Relaxed surfaces of LaNb7O19 (P321)

Miller indices refer to the conventional cell with roughly a = 6.3 Å, c = 20.1 Å. A slab's termination, or an adsorbate's site, needn't be the most stable one. Unless it was free, the lattice is the bulk crystal's, which may come from another functional.

A (10-10) slab with H added as an adsorbate (1 H, 4 La, 28 Nb and 76 O atoms, net moment 1 μB), relaxed in RPBE with the first 74 atoms held:
109
Lattice="6.3563 0 0 0 20.3192 0 0 0 25.9427" pbc="T T F"
O 1.805 5.949 5.788
O 0.759 3.295 6.007
O 1.993 15.823 6.342
O 1.955 12.305 6.413
O 4.447 18.354 6.43
O 4.736 1.559 6.486
O 2.283 8.68 6.456
O 0.051 10.146 7.038
Nb 2.395 6.878 7.097
Nb 1.872 10.479 7.118
Nb 2.033 14.161 7.125
La 0.056 17.124 7.142
O 0.157 19.713 7.139
Nb 4.375 20.058 7.134
Nb 6.013 2.835 7.236
O 6.284 14.591 7.193
O 4.214 6.333 7.498
O 3.89 10.408 7.683
O 3.832 14.156 7.702
O 2.566 20.171 7.676
O 5.643 4.285 8.511
O 0.62 1.875 8.612
O 1.367 6.398 8.737
Nb 5.313 10.272 8.811
O 5.671 12.192 8.786
Nb 0.955 20.183 8.85
O 5.611 8.192 8.921
Nb 5.438 14.041 8.872
Nb 5.454 6.366 8.975
O 1.666 10.385 8.98
O 1.569 14.1 9.012
O 4.845 20.21 8.992
O 5.672 16.151 9.267
O 0.726 18.307 9.29
O 2.422 0 10.279
O 3.943 6.225 10.29
O 3.936 10.16 10.282
O 3.939 14.094 10.292
O 0 0.451 10.804
La 0 3.095 10.804
O 0 5.833 10.804
O 0 10.308 10.804
O 0 13.897 10.804
Nb 0 17.1 10.804
Nb 4.292 0 10.899
Nb 2.059 6.334 10.921
Nb 2.053 10.16 10.917
Nb 2.047 13.985 10.914
O 1.821 8.184 11.04
O 1.642 16.086 11.041
O 4.745 18.412 11.053
O 2.063 12.135 11.18
O 2.152 4.233 11.335
O 4.2 1.907 11.368
O 5.33 16.086 12.108
O 1.022 18.412 12.075
O 5.241 8.184 12.263
O 1.567 1.907 12.389
O 4.82 4.233 12.402
O 4.999 12.135 12.403
Nb 1.114 0 12.544
Nb 5.226 6.334 12.529
Nb 5.231 10.16 12.525
Nb 5.238 13.985 12.522
Nb 3.178 3.219 12.639
O 3.178 6.422 12.639
O 3.178 10.011 12.639
O 3.178 14.486 12.639
La 3.178 17.224 12.639
O 3.178 19.868 12.639
O 5.6 0 13.164
O 0.761 6.225 13.151
O 0.758 10.16 13.161
O 0.765 14.094 13.153
O 3.901 2.01 14.155
O 2.495 4.176 14.181
O 4.738 6.232 14.44
O 1.668 0.107 14.453
O 4.673 10.022 14.526
Nb 2.263 10.091 14.455
O 2.409 12.094 14.458
Nb 2.265 13.967 14.469
Nb 4.128 0.133 14.59
Nb 2.251 6.289 14.564
O 2.476 8.142 14.608
O 4.472 13.903 14.802
O 3.793 18.434 14.839
O 2.391 16.042 14.93
O 5.741 0.152 15.766
O 0.639 6.227 15.756
O 0.654 9.879 15.802
O 1.012 13.896 15.947
Nb 2.8 17.484 16.202
Nb 1.193 0.268 16.308
O 3.331 0.605 16.305
La 3.229 3.197 16.29
O 3.097 5.748 16.264
Nb 5.192 6.169 16.321
Nb 4.865 9.849 16.382
Nb 5.545 13.414 16.388
O 3.042 10.105 16.477
H 1.19 9.821 16.62
O 1.265 1.975 17.009
O 1.543 18.768 16.967
O 5.182 4.499 17.076
O 5.072 8.049 17.07
O 5.345 11.599 17.068
O 3.878 16.976 17.434
O 5.045 14.369 17.714

A (10-10) slab (4 La, 28 Nb and 76 O atoms), relaxed in RPBE with the first 74 atoms held:
108
Lattice="6.3563 0 0 0 20.3192 0 0 0 25.9427" pbc="T T F"
O 1.805 5.949 5.788
O 0.759 3.295 6.007
O 1.993 15.823 6.342
O 1.955 12.305 6.413
O 4.447 18.354 6.43
O 4.736 1.559 6.486
O 2.283 8.68 6.456
O 0.051 10.146 7.038
Nb 2.395 6.878 7.097
Nb 1.872 10.479 7.118
Nb 2.033 14.161 7.125
La 0.056 17.124 7.142
O 0.157 19.713 7.139
Nb 4.375 20.058 7.134
Nb 6.013 2.835 7.236
O 6.284 14.591 7.193
O 4.214 6.333 7.498
O 3.89 10.408 7.683
O 3.832 14.156 7.702
O 2.566 20.171 7.676
O 5.643 4.285 8.511
O 0.62 1.875 8.612
O 1.367 6.398 8.737
Nb 5.313 10.272 8.811
O 5.671 12.192 8.786
Nb 0.955 20.183 8.85
O 5.611 8.192 8.921
Nb 5.438 14.041 8.872
Nb 5.454 6.366 8.975
O 1.666 10.385 8.98
O 1.569 14.1 9.012
O 4.845 20.21 8.992
O 5.672 16.151 9.267
O 0.726 18.307 9.29
O 2.422 0 10.279
O 3.943 6.225 10.29
O 3.936 10.16 10.282
O 3.939 14.094 10.292
O 0 0.451 10.804
La 0 3.095 10.804
O 0 5.833 10.804
O 0 10.308 10.804
O 0 13.897 10.804
Nb 0 17.1 10.804
Nb 4.292 0 10.899
Nb 2.059 6.334 10.921
Nb 2.053 10.16 10.917
Nb 2.047 13.985 10.914
O 1.821 8.184 11.04
O 1.642 16.086 11.041
O 4.745 18.412 11.053
O 2.063 12.135 11.18
O 2.152 4.233 11.335
O 4.2 1.907 11.368
O 5.33 16.086 12.108
O 1.022 18.412 12.075
O 5.241 8.184 12.263
O 1.567 1.907 12.389
O 4.82 4.233 12.402
O 4.999 12.135 12.403
Nb 1.114 0 12.544
Nb 5.226 6.334 12.529
Nb 5.231 10.16 12.525
Nb 5.238 13.985 12.522
Nb 3.178 3.219 12.639
O 3.178 6.422 12.639
O 3.178 10.011 12.639
O 3.178 14.486 12.639
La 3.178 17.224 12.639
O 3.178 19.868 12.639
O 5.6 0 13.164
O 0.761 6.225 13.151
O 0.758 10.16 13.161
O 0.765 14.094 13.153
O 3.903 2.013 14.151
O 2.494 4.171 14.176
O 4.748 6.218 14.43
O 1.668 0.108 14.451
O 4.843 9.934 14.464
O 2.431 12.127 14.521
Nb 2.275 13.951 14.468
Nb 4.133 0.135 14.592
Nb 2.259 6.277 14.571
Nb 2.132 10.044 14.633
O 2.495 8.128 14.656
O 4.543 13.923 14.708
O 3.8 18.445 14.832
O 2.459 16.039 14.931
O 0.653 6.164 15.741
O 5.744 0.152 15.766
O 0.711 9.909 15.762
O 1.036 13.986 15.945
Nb 2.831 17.485 16.207
Nb 1.197 0.265 16.309
O 3.334 0.61 16.303
La 3.236 3.193 16.299
O 3.106 5.729 16.251
Nb 5.21 6.159 16.317
Nb 5.047 9.841 16.325
Nb 5.573 13.442 16.348
O 3.227 10.175 16.407
O 1.268 1.97 17.011
O 5.13 8.014 17.03
O 5.46 11.64 16.986
O 1.557 18.764 16.959
O 5.171 4.497 17.102
O 3.931 17.02 17.435
O 4.986 14.369 17.66

A (10-10) slab with OH added as an adsorbate (1 H, 4 La, 28 Nb and 77 O atoms, net moment 1 μB), relaxed in r2SCAN with the first 54 atoms held:
110
Lattice="6.2546 0 0 0 20.1109 0 0 0 25.7902" pbc="T T F"
O 1.967 15.57 6.354
O 4.454 18.398 6.423
O 5.155 1.822 6.48
O 1.906 11.976 6.505
O 1.358 4.233 6.575
O 2.058 8.112 6.578
O 6.147 6.349 7.028
O 0.025 9.871 7.024
Nb 1.856 6.34 7.12
Nb 1.869 10.131 7.118
Nb 1.983 13.887 7.12
La 0.093 16.862 7.129
O 0.308 19.635 7.087
Nb 4.443 20.082 7.082
O 6.151 14.414 7.164
Nb 0.089 3.09 7.298
O 2.673 0.125 7.641
O 3.667 6.054 7.654
O 3.781 10.037 7.663
O 3.739 13.911 7.698
O 0.849 1.99 8.598
O 5.498 4.104 8.583
O 5.566 12.004 8.69
Nb 5.311 6.315 8.782
Nb 5.282 10.071 8.794
Nb 0.965 20 8.806
O 1.432 6.271 8.941
O 1.551 10.197 8.936
Nb 5.377 13.827 8.866
O 4.908 20.085 8.932
O 5.515 8.107 9.043
O 1.481 13.911 8.961
O 5.596 15.981 9.21
O 0.753 18.142 9.205
O 2.368 0 10.253
O 3.896 6.179 10.265
O 3.887 10.055 10.253
O 3.893 13.932 10.266
O 0 0.454 10.742
La 0 3.09 10.742
O 0 5.74 10.742
O 0 10.278 10.742
O 0 13.718 10.742
Nb 0 16.921 10.742
Nb 4.238 0 10.861
Nb 2.003 6.282 10.879
Nb 2.004 10.055 10.882
Nb 2.007 13.829 10.882
O 1.726 8.108 10.987
O 1.619 15.903 10.968
O 4.673 18.216 10.992
O 2.053 12.002 11.175
O 4.134 1.895 11.304
O 2.123 4.208 11.259
O 5.071 8.114 12.048
O 5.24 15.917 12.015
O 1.004 18.222 11.951
O 1.522 1.909 12.345
O 4.73 4.221 12.332
Nb 5.089 6.29 12.293
Nb 5.121 10.06 12.325
O 4.792 12.008 12.274
Nb 5.06 13.819 12.293
O 3.049 6.366 12.545
O 3.083 14.352 12.523
La 3.11 17.081 12.524
Nb 1.057 20.102 12.456
Nb 3.123 3.15 12.577
O 3.013 9.918 12.569
O 3.166 19.653 12.597
O 0.681 13.938 13.031
O 0.639 6.192 13.063
O 0.575 10.07 13.117
O 5.532 20.107 13.082
O 3.746 1.932 14.033
O 2.508 4.223 14.083
O 4.546 6.428 14.302
O 4.515 10.076 14.338
O 2.439 12.077 14.331
O 4.604 13.862 14.282
Nb 2.187 6.311 14.406
Nb 2.108 13.926 14.4
O 1.635 19.982 14.395
O 2.285 8.126 14.542
Nb 2.204 10.147 14.54
O 2.309 15.972 14.453
Nb 3.951 20.064 14.549
O 3.861 18.097 14.845
O 5.523 0.177 15.612
O 0.596 6.153 15.648
O 0.552 10.223 15.641
O 0.608 13.843 15.623
Nb 3.411 16.477 16.031
La 3.175 3.131 16.065
Nb 5.081 6.485 16.082
Nb 4.99 10.161 16.125
Nb 5.053 13.826 16.087
Nb 1.074 0.441 16.205
O 3.122 0.645 16.195
O 3.038 5.829 16.22
O 3.061 14.363 16.179
O 3.009 10.142 16.265
O 1.056 2.24 16.512
O 5.071 15.696 16.671
O 5.049 8.272 16.751
O 4.964 12.032 16.772
O 4.829 4.781 16.957
O 2.474 17.171 17.3
H 1.527 18.615 17.79
O 1.097 19.499 17.751

A (10-10) slab with OH added as an adsorbate (1 H, 4 La, 28 Nb and 77 O atoms, net moment 1 μB), relaxed in r2SCAN with the first 54 atoms held:
110
Lattice="6.2546 0 0 0 20.1109 0 0 0 25.7902" pbc="T T F"
O 1.967 15.57 6.354
O 4.454 18.398 6.423
O 5.155 1.822 6.48
O 1.906 11.976 6.505
O 1.358 4.233 6.575
O 2.058 8.112 6.578
O 6.147 6.349 7.028
O 0.025 9.871 7.024
Nb 1.856 6.34 7.12
Nb 1.869 10.131 7.118
Nb 1.983 13.887 7.12
La 0.093 16.862 7.129
O 0.308 19.635 7.087
Nb 4.443 20.082 7.082
O 6.151 14.414 7.164
Nb 0.089 3.09 7.298
O 2.673 0.125 7.641
O 3.667 6.054 7.654
O 3.781 10.037 7.663
O 3.739 13.911 7.698
O 0.849 1.99 8.598
O 5.498 4.104 8.583
O 5.566 12.004 8.69
Nb 5.311 6.315 8.782
Nb 5.282 10.071 8.794
Nb 0.965 20 8.806
O 1.432 6.271 8.941
O 1.551 10.197 8.936
Nb 5.377 13.827 8.866
O 4.908 20.085 8.932
O 5.515 8.107 9.043
O 1.481 13.911 8.961
O 5.596 15.981 9.21
O 0.753 18.142 9.205
O 2.368 0 10.253
O 3.896 6.179 10.265
O 3.887 10.055 10.253
O 3.893 13.932 10.266
O 0 0.454 10.742
La 0 3.09 10.742
O 0 5.74 10.742
O 0 10.278 10.742
O 0 13.718 10.742
Nb 0 16.921 10.742
Nb 4.238 0 10.861
Nb 2.003 6.282 10.879
Nb 2.004 10.055 10.882
Nb 2.007 13.829 10.882
O 1.726 8.108 10.987
O 1.619 15.903 10.968
O 4.673 18.216 10.992
O 2.053 12.002 11.175
O 4.134 1.895 11.304
O 2.123 4.208 11.259
O 5.207 15.889 11.969
O 0.959 18.191 11.994
O 5.059 8.115 12.065
O 4.717 4.244 12.244
O 1.578 1.941 12.285
Nb 5.092 6.263 12.307
Nb 5.082 10.04 12.294
O 4.787 12 12.28
Nb 5.073 13.818 12.338
Nb 1.251 20.106 12.278
La 3.157 17.063 12.546
O 3.095 19.583 12.501
Nb 3.143 3.156 12.609
O 3.066 6.383 12.554
O 3.019 9.906 12.553
O 3.027 14.348 12.582
O 5.513 0.07 12.934
O 0.683 6.193 12.995
O 0.586 10.013 13.094
O 0.575 13.934 13.116
O 4.074 2.155 14.063
O 2.466 4.219 14.087
O 2.301 11.989 14.144
O 1.267 0.207 14.295
O 4.683 6.18 14.297
O 4.598 10.064 14.32
Nb 2.18 6.313 14.395
O 4.493 13.834 14.351
O 2.484 8.145 14.483
Nb 2.147 10.053 14.477
Nb 2.112 13.782 14.498
O 4.476 17.463 14.648
O 2.333 15.93 14.73
Nb 5.291 0.6 14.751
O 3.746 19.965 15.26
O 0.638 6.452 15.589
O 0.575 10.042 15.653
O 0.49 13.871 15.683
O 5.727 2.28 15.858
Nb 3.501 16.75 15.932
La 3.56 3.431 16.09
O 3.056 5.848 16.081
Nb 4.998 10.092 16.142
Nb 1.875 19.961 16.105
Nb 5.108 6.461 16.156
O 3.019 10.244 16.184
O 2.917 13.643 16.229
Nb 4.943 13.702 16.159
O 6.249 19.84 16.316
H 0.127 2.148 16.558
O 2.514 18.194 16.738
O 4.955 8.285 16.846
O 2.229 1.45 16.891
O 5.094 11.911 16.852
O 4.65 15.523 16.866
O 5.175 4.932 17.121

A (10-10) slab (4 La, 28 Nb and 76 O atoms), relaxed in r2SCAN with the first 54 atoms held:
108
Lattice="6.2546 0 0 0 20.1109 0 0 0 25.7902" pbc="T T F"
O 1.967 15.57 6.354
O 4.454 18.398 6.423
O 5.155 1.822 6.48
O 1.906 11.976 6.505
O 1.358 4.233 6.575
O 2.058 8.112 6.578
O 6.147 6.349 7.028
O 0.025 9.871 7.024
Nb 1.856 6.34 7.12
Nb 1.869 10.131 7.118
Nb 1.983 13.887 7.12
La 0.093 16.862 7.129
O 0.308 19.635 7.087
Nb 4.443 20.082 7.082
O 6.151 14.414 7.164
Nb 0.089 3.09 7.298
O 2.673 0.125 7.641
O 3.667 6.054 7.654
O 3.781 10.037 7.663
O 3.739 13.911 7.698
O 0.849 1.99 8.598
O 5.498 4.104 8.583
O 5.566 12.004 8.69
Nb 5.311 6.315 8.782
Nb 5.282 10.071 8.794
Nb 0.965 20 8.806
O 1.432 6.271 8.941
O 1.551 10.197 8.936
Nb 5.377 13.827 8.866
O 4.908 20.085 8.932
O 5.515 8.107 9.043
O 1.481 13.911 8.961
O 5.596 15.981 9.21
O 0.753 18.142 9.205
O 2.368 0 10.253
O 3.896 6.179 10.265
O 3.887 10.055 10.253
O 3.893 13.932 10.266
O 0 0.454 10.742
La 0 3.09 10.742
O 0 5.74 10.742
O 0 10.278 10.742
O 0 13.718 10.742
Nb 0 16.921 10.742
Nb 4.238 0 10.861
Nb 2.003 6.282 10.879
Nb 2.004 10.055 10.882
Nb 2.007 13.829 10.882
O 1.726 8.108 10.987
O 1.619 15.903 10.968
O 4.673 18.216 10.992
O 2.053 12.002 11.175
O 4.134 1.895 11.304
O 2.123 4.208 11.259
O 1.025 18.23 11.944
O 5.256 15.936 12.02
O 5.098 8.123 12.07
Nb 1.155 -0.001 12.345
O 1.558 1.917 12.286
O 4.744 4.183 12.327
Nb 5.112 6.302 12.31
Nb 5.124 10.063 12.331
O 4.801 12.018 12.284
Nb 5.067 13.818 12.298
O 3.084 6.382 12.523
O 3.095 14.377 12.516
La 3.126 17.058 12.524
Nb 3.116 3.19 12.576
O 3.025 9.955 12.558
O 3.19 19.671 12.572
O 0.711 6.185 12.976
O 0.7 13.958 13.012
O 0.588 10.1 13.113
O 5.617 20.081 13.168
O 2.529 4.218 14.052
O 3.813 1.872 14.195
O 1.662 0.1 14.291
O 4.615 6.286 14.273
O 4.536 10.063 14.34
O 2.467 12.114 14.308
O 4.627 13.898 14.277
Nb 2.222 6.402 14.382
Nb 2.118 13.951 14.4
O 2.321 16.009 14.447
O 2.413 8.205 14.489
Nb 2.203 10.187 14.546
Nb 4.198 20.083 14.588
O 3.906 18.141 14.797
O 0.623 6.429 15.544
O 0.567 10.22 15.644
O 0.624 13.872 15.614
O 5.656 0.077 15.829
Nb 1.288 0.612 16.009
Nb 3.439 16.505 16.021
La 3.429 3.538 16.099
O 3.035 5.84 16.081
Nb 5.123 6.463 16.114
Nb 4.992 10.144 16.131
Nb 5.066 13.84 16.09
O 1.258 2.384 16.203
O 3.078 14.39 16.169
O 3.019 10.234 16.266
O 3.078 0.27 16.426
O 5.083 15.709 16.696
O 5.003 8.297 16.784
O 4.997 12.056 16.765
O 5.166 4.844 16.996
O 2.494 17.221 17.253

A (10-10) slab with H added as an adsorbate (1 H, 4 La, 28 Nb and 76 O atoms, net moment 1 μB), relaxed in r2SCAN with the first 54 atoms held:
109
Lattice="6.2547 0 0 0 20.1104 0 0 0 25.7904" pbc="T T F"
O 1.967 15.57 6.353
O 4.455 18.397 6.424
O 5.154 1.82 6.48
O 1.907 11.977 6.504
O 1.358 4.23 6.576
O 2.058 8.112 6.579
O 6.149 6.346 7.026
O 0.025 9.871 7.024
Nb 1.854 6.341 7.12
Nb 1.869 10.133 7.118
Nb 1.984 13.888 7.119
La 0.092 16.861 7.129
O 0.309 19.634 7.087
Nb 4.442 20.081 7.083
O 6.152 14.414 7.164
Nb 0.089 3.089 7.298
O 2.674 0.126 7.641
O 3.667 6.053 7.654
O 3.781 10.038 7.663
O 3.74 13.911 7.697
O 0.849 1.99 8.599
O 5.498 4.104 8.583
O 5.566 12.004 8.69
Nb 5.307 6.314 8.782
Nb 5.281 10.071 8.794
Nb 0.963 19.999 8.806
O 1.432 6.273 8.941
O 1.551 10.199 8.936
Nb 5.377 13.827 8.866
O 4.909 20.084 8.932
O 5.513 8.107 9.041
O 1.481 13.911 8.961
O 5.597 15.98 9.211
O 0.753 18.141 9.206
O 2.368 0 10.252
O 3.896 6.179 10.265
O 3.887 10.055 10.253
O 3.893 13.931 10.266
O 0 0.454 10.742
La 0 3.091 10.742
O 0 5.74 10.742
O 0 10.276 10.742
O 0 13.717 10.742
Nb 0 16.921 10.742
Nb 4.238 0 10.861
Nb 2.003 6.282 10.879
Nb 2.005 10.055 10.881
Nb 2.007 13.828 10.882
O 1.726 8.108 10.987
O 1.619 15.902 10.968
O 4.674 18.216 10.992
O 2.052 12.002 11.176
O 4.134 1.895 11.304
O 2.122 4.208 11.259
O 5.1 8.07 11.796
O 1.024 18.235 11.928
O 5.243 15.914 12.003
Nb 5.089 9.918 12.248
O 1.562 1.911 12.29
O 4.735 4.209 12.287
Nb 5.108 6.265 12.303
Nb 1.144 0.009 12.378
Nb 5.074 13.782 12.359
La 3.133 17.069 12.424
O 4.883 11.977 12.473
Nb 3.115 3.189 12.554
O 3.053 6.42 12.557
O 3.035 14.324 12.567
O 3.218 19.679 12.557
O 3.132 9.987 12.696
O 0.653 6.243 13.001
O 0.711 10.145 13.039
O 5.657 0.051 13.133
O 0.592 13.976 13.149
O 2.423 4.118 14.048
O 3.835 1.909 14.061
O 5.055 8.975 14.108
O 1.764 0.011 14.337
O 4.541 6.127 14.269
Nb 2.225 6.3 14.444
O 4.385 14.042 14.425
O 2.038 16.219 14.353
Nb 4.115 0.029 14.502
Nb 2.011 10.165 14.462
Nb 2.098 14.019 14.459
O 2.186 12.189 14.564
O 3.784 18.112 14.633
O 2.192 8.151 14.674
O 0.599 5.879 15.527
O 0.492 14.224 15.717
O 5.751 19.802 15.657
Nb 5.105 9.323 15.842
O 0.537 10.186 15.787
O 3.524 10.297 15.872
Nb 2.969 16.883 15.861
La 3.01 3.037 16.1
O 3.005 5.673 16.12
Nb 5.075 5.852 16.071
O 3.4 0.457 16.189
Nb 5.001 14.511 16.157
O 2.858 14.853 16.216
Nb 1.267 20.013 16.159
O 4.778 16.386 16.48
O 4.978 4.126 16.726
O 5.045 7.689 16.819
O 1.919 18.158 16.765
O 1.202 1.547 16.902
O 4.753 13.283 17.592
H 3.865 13.107 17.92

A (10-10) slab with H added as an adsorbate (1 H, 4 La, 28 Nb and 76 O atoms, net moment 1 μB), relaxed in r2SCAN with the first 54 atoms held:
109
Lattice="6.2547 0 0 0 20.1104 0 0 0 25.7904" pbc="T T F"
O 1.967 15.57 6.353
O 4.455 18.397 6.424
O 5.154 1.82 6.48
O 1.907 11.977 6.504
O 1.358 4.23 6.576
O 2.058 8.112 6.579
O 6.149 6.346 7.026
O 0.025 9.871 7.024
Nb 1.854 6.341 7.12
Nb 1.869 10.133 7.118
Nb 1.984 13.888 7.119
La 0.092 16.861 7.129
O 0.309 19.634 7.087
Nb 4.442 20.081 7.083
O 6.152 14.414 7.164
Nb 0.089 3.089 7.298
O 2.674 0.126 7.641
O 3.667 6.053 7.654
O 3.781 10.038 7.663
O 3.74 13.911 7.697
O 0.849 1.99 8.599
O 5.498 4.104 8.583
O 5.566 12.004 8.69
Nb 5.307 6.314 8.782
Nb 5.281 10.071 8.794
Nb 0.963 19.999 8.806
O 1.432 6.273 8.941
O 1.551 10.199 8.936
Nb 5.377 13.827 8.866
O 4.909 20.084 8.932
O 5.513 8.107 9.041
O 1.481 13.911 8.961
O 5.597 15.98 9.211
O 0.753 18.141 9.206
O 2.368 0 10.252
O 3.896 6.179 10.265
O 3.887 10.055 10.253
O 3.893 13.931 10.266
O 0 0.454 10.742
La 0 3.091 10.742
O 0 5.74 10.742
O 0 10.276 10.742
O 0 13.717 10.742
Nb 0 16.921 10.742
Nb 4.238 0 10.861
Nb 2.003 6.282 10.879
Nb 2.005 10.055 10.881
Nb 2.007 13.828 10.882
O 1.726 8.108 10.987
O 1.619 15.902 10.968
O 4.674 18.216 10.992
O 2.052 12.002 11.176
O 4.134 1.895 11.304
O 2.122 4.208 11.259
O 5.238 15.927 12.023
O 1.06 18.219 11.963
O 5.081 8.114 12.128
O 1.597 1.906 12.311
O 4.751 4.189 12.313
Nb 5.088 6.275 12.324
Nb 5.048 10.053 12.257
O 4.803 11.993 12.346
Nb 5 13.82 12.299
Nb 1.2 0.007 12.386
O 3.039 6.344 12.543
La 3.136 17.008 12.488
Nb 3.121 3.215 12.555
O 3.02 9.932 12.55
O 3.025 14.382 12.553
O 3.287 19.68 12.575
O 0.638 6.148 13.039
O 0.54 13.955 13.145
O 5.769 0.074 13.201
O 0.565 10.05 13.183
O 3.941 1.966 14.086
O 2.437 4.125 14.081
O 4.525 6.226 14.298
O 4.474 13.777 14.347
Nb 2.157 6.298 14.437
O 4.466 9.991 14.367
Nb 2.067 10.091 14.374
O 2.159 12.027 14.353
O 1.909 20.106 14.367
Nb 4.21 0.125 14.528
O 2.33 8.131 14.516
Nb 1.837 13.873 14.602
O 2.301 15.987 14.699
O 4.013 18.105 14.671
O 0.537 6.305 15.6
O 5.888 19.911 15.712
O 0.519 9.974 15.784
O 0.409 14.089 15.765
Nb 3.213 17.017 15.953
La 3.224 3.238 16.149
O 2.933 5.721 16.121
Nb 5.014 6.26 16.126
Nb 4.717 13.71 16.136
Nb 1.404 0.015 16.191
O 3.553 0.5 16.226
Nb 4.678 9.979 16.162
O 2.855 10.164 16.333
O 2.87 13.764 16.364
H 1.075 10 16.58
O 4.991 11.904 16.695
O 4.425 15.842 16.687
O 1.392 1.714 16.834
O 4.841 8.143 16.791
O 2.099 18.294 16.83
O 5.042 4.57 16.885

A (10-10) slab (4 La, 28 Nb and 76 O atoms), relaxed in r2SCAN with the first 54 atoms held:
108
Lattice="6.2547 0 0 0 20.1104 0 0 0 25.7904" pbc="T T F"
O 1.967 15.57 6.353
O 4.455 18.397 6.424
O 5.154 1.82 6.48
O 1.907 11.977 6.504
O 1.358 4.23 6.576
O 2.058 8.112 6.579
O 6.149 6.346 7.026
O 0.025 9.871 7.024
Nb 1.854 6.341 7.12
Nb 1.869 10.133 7.118
Nb 1.984 13.888 7.119
La 0.092 16.861 7.129
O 0.309 19.634 7.087
Nb 4.442 20.081 7.083
O 6.152 14.414 7.164
Nb 0.089 3.089 7.298
O 2.674 0.126 7.641
O 3.667 6.053 7.654
O 3.781 10.038 7.663
O 3.74 13.911 7.697
O 0.849 1.99 8.599
O 5.498 4.104 8.583
O 5.566 12.004 8.69
Nb 5.307 6.314 8.782
Nb 5.281 10.071 8.794
Nb 0.963 19.999 8.806
O 1.432 6.273 8.941
O 1.551 10.199 8.936
Nb 5.377 13.827 8.866
O 4.909 20.084 8.932
O 5.513 8.107 9.041
O 1.481 13.911 8.961
O 5.597 15.98 9.211
O 0.753 18.141 9.206
O 2.368 0 10.252
O 3.896 6.179 10.265
O 3.887 10.055 10.253
O 3.893 13.931 10.266
O 0 0.454 10.742
La 0 3.091 10.742
O 0 5.74 10.742
O 0 10.276 10.742
O 0 13.717 10.742
Nb 0 16.921 10.742
Nb 4.238 0 10.861
Nb 2.003 6.282 10.879
Nb 2.005 10.055 10.881
Nb 2.007 13.828 10.882
O 1.726 8.108 10.987
O 1.619 15.902 10.968
O 4.674 18.216 10.992
O 2.052 12.002 11.176
O 4.134 1.895 11.304
O 2.122 4.208 11.259
O 5.098 8.081 11.784
O 1.02 18.239 11.929
O 5.255 15.901 11.998
O 1.562 1.918 12.294
O 4.732 4.226 12.278
Nb 5.105 6.265 12.305
Nb 5.076 9.921 12.255
Nb 1.158 0.008 12.381
O 4.896 11.952 12.426
Nb 5.09 13.782 12.42
La 3.138 17.055 12.424
O 3.05 6.436 12.548
O 3.051 14.35 12.55
Nb 3.119 3.179 12.572
O 3.229 19.687 12.551
O 3.133 9.972 12.67
O 0.652 6.259 12.991
O 0.719 10.121 13.018
O 0.636 13.978 13.101
O 5.679 0.075 13.15
O 3.826 1.918 14.045
O 2.436 4.143 14.049
O 5.06 9.003 14.117
O 4.548 6.143 14.259
O 2.142 16.195 14.346
O 1.785 20.101 14.339
O 4.422 13.939 14.407
Nb 4.146 0.006 14.507
Nb 2.219 6.335 14.451
Nb 1.965 10.246 14.476
O 2.224 12.142 14.471
Nb 2.136 14.065 14.488
O 3.825 18.131 14.616
O 2.214 8.171 14.66
O 0.602 5.923 15.522
O 0.617 14.214 15.633
O 5.78 19.777 15.668
O 0.54 10.234 15.762
Nb 5.082 9.35 15.855
O 3.502 10.282 15.876
Nb 3.071 16.891 15.908
La 3.019 3.013 16.09
O 3.017 5.712 16.122
Nb 5.067 5.867 16.066
O 3.444 0.488 16.177
Nb 5.06 14.483 16.214
O 2.942 14.879 16.19
Nb 1.292 19.993 16.162
O 4.783 16.449 16.595
O 4.995 4.142 16.697
O 5.041 7.721 16.808
O 1.988 18.182 16.777
O 1.232 1.54 16.891
O 4.92 13.348 17.484
